Relaxed crystal structures

BaFe(PO4)F2 (P21/c), relaxed in r2SCAN+U:
{"group": "P2_1/c", "cell": {"a": 5.243, "b": 12.789, "c": 7.951, "beta": 117.95}, "sites": [["Ba", "4e", 0.1438, 0.2026, 0.687], ["Fe", "2a", 0, 0, 0], ["Fe", "2d", 0.5, 0, 0.5], ["P", "4e", 0.3714, 0.6129, 0.3051], ["O", "4e", 0.227, 0.5965, 0.4331], ["O", "4e", 0.2764, 0.7176, 0.204], ["O", "4e", 0.2947, 0.1155, 0.0602], ["O", "4e", 0.3033, 0.5225, 0.1607], ["F", "4e", 0.1759, 0.5543, 0.7653], ["F", "4e", 0.3381, 0.1389, 0.4482]]}

Na2CuFeO4 (P2/m), relaxed in r2SCAN+U:
{"group": "P2/m", "cell": {"a": 5.185, "b": 3.004, "c": 5.589, "beta": 108.19}, "sites": [["Na", "1a", 0, 0, 0], ["Na", "1e", 0.5, 0.5, 0], ["Cu", "1f", 0, 0.5, 0.5], ["Fe", "1g", 0.5, 0, 0.5], ["O", "2m", 0.2312, 0, 0.7012], ["O", "2n", 0.2642, 0.5, 0.2955]]}

Na2CuFeO4 (P2/m), relaxed in r2SCAN+U:
{"group": "P2/m", "cell": {"a": 5.751, "b": 2.859, "c": 5.808, "beta": 114.91}, "sites": [["Na", "1a", 0, 0, 0], ["Na", "1e", 0.5, 0.5, 0], ["Cu", "1f", 0, 0.5, 0.5], ["Fe", "1g", 0.5, 0, 0.5], ["O", "2m", 0.2197, 0, 0.6726], ["O", "2n", 0.3075, 0.5, 0.2707]]}

SrFe(PO4)F2 (P21/c), relaxed in r2SCAN+U:
{"group": "P2_1/c", "cell": {"a": 5.211, "b": 12.235, "c": 7.761, "beta": 117.8}, "sites": [["Sr", "4e", 0.1457, 0.2056, 0.6876], ["Fe", "2a", 0, 0, 0], ["Fe", "2d", 0.5, 0, 0.5], ["P", "4e", 0.3691, 0.6153, 0.3044], ["O", "4e", 0.2214, 0.6026, 0.4346], ["O", "4e", 0.2638, 0.7195, 0.1869], ["O", "4e", 0.2963, 0.1224, 0.0566], ["O", "4e", 0.3146, 0.5144, 0.1715], ["F", "4e", 0.1621, 0.5585, 0.7714], ["F", "4e", 0.3305, 0.1454, 0.4473]]}

Ba6Y2Fe4O15 (P2/c), relaxed in r2SCAN+U:
{"group": "P2/c", "cell": {"a": 8.047, "b": 5.989, "c": 18.468, "beta": 91.18}, "sites": [["Ba", "2e", 0, 0.2137, 0.25], ["Ba", "2f", 0.5, 0.1651, 0.25], ["Ba", "4g", 0.0252, 0.2512, 0.5892], ["Ba", "4g", 0.4982, 0.2539, 0.5773], ["Y", "4g", 0.2461, 0.2473, 0.409], ["Fe", "4g", 0.2301, 0.2797, 0.7653], ["Fe", "4g", 0.2452, 0.2453, 0.0601], ["O", "2e", 0, 0.7048, 0.25], ["O", "4g", 0.0417, 0.2678, 0.1094], ["O", "4g", 0.2309, 0.4809, 0.991], ["O", "4g", 0.2326, 0.016, 0.5033], ["O", "4g", 0.2519, 0.0607, 0.8391], ["O", "4g", 0.2744, 0.4391, 0.3049], ["O", "4g", 0.3067, 0.1616, 0.6802], ["O", "4g", 0.4715, 0.2584, 0.0891]]}

Sr8Fe8O23 (I4/mmm), relaxed in r2SCAN+U:
{"group": "I4/mmm", "cell": {"a": 10.93, "c": 7.701}, "sites": [["Sr", "8i", 0.2516, 0, 0], ["Sr", "8j", 0.2416, 0.5, 0], ["Fe", "4d", 0, 0.5, 0.25], ["Fe", "4e", 0, 0, 0.2453], ["Fe", "8f", 0.25, 0.25, 0.25], ["O", "2a", 0, 0, 0], ["O", "4c", 0, 0.5, 0], ["O", "8h", 0.2382, 0.2382, 0], ["O", "16k", 0.1241, 0.6241, 0.25], ["O", "16m", 0.119, 0.119, 0.2791]]}

Na2CuFeO4 (P2/m), relaxed in HSE06:
{"group": "P2/m", "cell": {"a": 5.166, "b": 2.993, "c": 5.605, "beta": 108.04}, "sites": [["Na", "1a", 0, 0, 0], ["Na", "1e", 0.5, 0.5, 0], ["Cu", "1f", 0, 0.5, 0.5], ["Fe", "1g", 0.5, 0, 0.5], ["O", "2m", 0.2304, 0, 0.6988], ["O", "2n", 0.2646, 0.5, 0.2975]]}

Na2CuFeO4 (P2/m), relaxed in HSE06:
{"group": "P2/m", "cell": {"a": 5.78, "b": 2.855, "c": 5.82, "beta": 115.23}, "sites": [["Na", "1a", 0, 0, 0], ["Na", "1e", 0.5, 0.5, 0], ["Cu", "1f", 0, 0.5, 0.5], ["Fe", "1g", 0.5, 0, 0.5], ["O", "2m", 0.2235, 0, 0.671], ["O", "2n", 0.3111, 0.5, 0.2752]]}
